Relaxed structures: Fm-3m ThN(100) on P-3m1 Hf2N2S(01-11)

4 cells of ThN(100) on 2 of Hf2N2S(01-11), with [011] along [2-1-10]; the film is strained by −2.1% and −2.7% in the plane and +2.0% along its normal. The learned potential PET-MAD placed the film on the substrate, for up to three pairs of terminations. DFT then relaxed up to 6 Å on each side of the interface, with the rest of the substrate held and the rest of the film rigid, and the same atoms of each slab alone.

The strained slab of Fm-3m ThN(100) alone (20 N and 20 Th atoms), relaxed in r2SCAN+rVV10:
40
Lattice="3.5708 0 0 0 14.2048 0 0 0 24" pbc="T T F"
Th 1.804 0.118 6.84
N 0.018 1.894 6.814
Th 1.804 3.668 6.838
N 0.018 5.446 6.818
Th 1.804 7.22 6.837
N 0.018 8.995 6.819
Th 1.804 10.772 6.837
N 0.018 12.545 6.816
N 1.804 0.117 9.346
N 1.804 3.669 9.344
N 1.804 7.22 9.341
N 1.804 10.77 9.342
Th 0.019 1.893 9.418
Th 0.019 5.444 9.419
Th 0.019 8.995 9.419
Th 0.019 12.547 9.419
Th 1.804 0.117 12
N 0.019 1.893 12
Th 1.804 3.668 12
N 0.019 5.444 12
Th 1.804 7.22 12
N 0.019 8.995 12
Th 1.804 10.771 12
N 0.019 12.546 12
Th 0.02 1.89 14.548
Th 0.02 5.441 14.548
Th 0.02 8.992 14.548
Th 0.02 12.544 14.548
N 1.808 0.118 14.692
N 1.808 3.669 14.692
N 1.808 7.22 14.692
N 1.808 10.772 14.692
N 0.024 1.896 17.029
N 0.024 5.447 17.029
N 0.024 8.998 17.029
N 0.024 12.549 17.029
Th 1.807 0.114 17.122
Th 1.807 3.666 17.122
Th 1.807 7.217 17.122
Th 1.807 10.768 17.122
